Relaxed structures: Pm-3m SrTiO3(110) on Pnma Sb2S3(100)

2 cells of SrTiO3(110) on 1 of Sb2S3(100), with [001] along [010]; the film is strained by +1.7% and −1.6% in the plane and +0.1% along its normal. The learned potential PET-MAD placed the film on the substrate, for up to three pairs of terminations. DFT then relaxed up to 6 Å on each side of the interface, with the rest of the substrate held and the rest of the film rigid, and the same atoms of each slab alone.

The strained slab of Pm-3m SrTiO3(110) alone (42 O, 14 Sr and 14 Ti atoms), relaxed in r2SCAN+rVV10:
70
Lattice="3.8389 0 0 0 11.2201 0 0 0 32" pbc="T T F"
O 2.879 4.96 6.656
O 2.879 10.57 6.656
O 0.96 1.236 7.533
O 0.96 6.846 7.533
Ti 2.879 0.761 7.67
Sr 0.96 3.759 7.725
Ti 2.879 6.371 7.67
Sr 0.96 9.369 7.725
O 2.879 2.637 8.979
O 2.879 8.247 8.979
O 2.879 5.443 9.23
O 2.879 11.053 9.23
Sr 0.96 1.02 10.502
Ti 2.879 3.791 10.458
O 0.96 3.909 10.463
Sr 0.96 6.63 10.502
Ti 2.879 9.401 10.458
O 0.96 9.519 10.463
O 2.879 2.438 11.806
O 2.879 8.049 11.806
O 2.879 5.252 11.895
O 2.879 10.862 11.895
O 0.959 1.034 13.231
Ti 2.879 1.034 13.231
Sr 0.959 3.84 13.231
O 0.959 6.645 13.231
Ti 2.879 6.645 13.231
Sr 0.959 9.45 13.231
O 2.879 2.437 14.612
O 2.879 5.242 14.612
O 2.879 8.047 14.612
O 2.879 10.852 14.612
Sr 0.959 1.034 15.993
O 0.959 3.84 15.993
Ti 2.879 3.84 15.993
Sr 0.959 6.645 15.993
O 0.959 9.45 15.993
Ti 2.879 9.45 15.993
O 2.879 2.437 17.375
O 2.879 5.242 17.375
O 2.879 8.047 17.375
O 2.879 10.852 17.375
O 0.959 1.034 18.756
Ti 2.879 1.034 18.756
Sr 0.959 3.84 18.756
O 0.959 6.645 18.756
Ti 2.879 6.645 18.756
Sr 0.959 9.45 18.756
O 2.879 2.437 20.137
O 2.879 5.242 20.137
O 2.879 8.047 20.137
O 2.879 10.852 20.137
Sr 0.96 0.985 21.494
Ti 2.878 3.758 21.526
O 0.96 3.869 21.524
Sr 0.96 6.595 21.494
Ti 2.878 9.368 21.526
O 0.96 9.479 21.524
O 2.881 5.387 22.788
O 2.881 10.997 22.788
O 2.879 2.579 22.986
O 2.879 8.189 22.986
Ti 2.879 0.699 24.346
Sr 0.959 3.702 24.254
Ti 2.879 6.309 24.346
Sr 0.959 9.312 24.254
O 0.961 1.19 24.491
O 0.961 6.8 24.491
O 2.879 4.894 25.356
O 2.879 10.504 25.356
